Relaxed crystal structures

Ag7O8(NO3) (Fmm2), relaxed in r2SCAN:
{"group": "Fmm2", "cell": {"a": 9.628, "b": 9.976, "c": 10.06}, "sites": [["Ag", "4a", 0, 0, 0], ["Ag", "8b", 0.25, 0.25, 0.0017], ["Ag", "8c", 0, 0.2469, 0.748], ["Ag", "8d", 0.2467, 0, 0.2533], ["N", "4a", 0, 0, 0.5207], ["O", "4a", 0, 0, 0.6455], ["O", "8c", 0, 0.1091, 0.4598], ["O", "16e", 0.1427, 0.139, 0.1399], ["O", "16e", 0.1449, 0.1391, 0.8628]]}

BaAg2O4 (I41/a), relaxed in r2SCAN:
{"group": "I4_1/a", "origin": 2, "cell": {"a": 6.41, "c": 10.288}, "sites": [["Ag", "8c", 0, 0, 0], ["Ba", "4b", 0, 0.25, 0.625], ["O", "16f", 0.2659, 0.1091, 0.0765]]}

NaAgO2 (P21/c), relaxed in r2SCAN:
{"group": "P2_1/c", "cell": {"a": 5.36, "b": 3.59, "c": 5.463, "beta": 100.53}, "sites": [["Na", "2a", 0, 0, 0], ["Ag", "2d", 0.5, 0, 0.5], ["O", "4e", 0.2904, 0.3498, 0.2541]]}

SrAg2O4 (I41/a), relaxed in PBEsol:
{"group": "I4_1/a", "origin": 2, "cell": {"a": 6.113, "c": 10.139}, "sites": [["Ag", "8c", 0, 0, 0], ["Sr", "4b", 0, 0.25, 0.625], ["O", "16f", 0.2823, 0.1051, 0.0747]]}
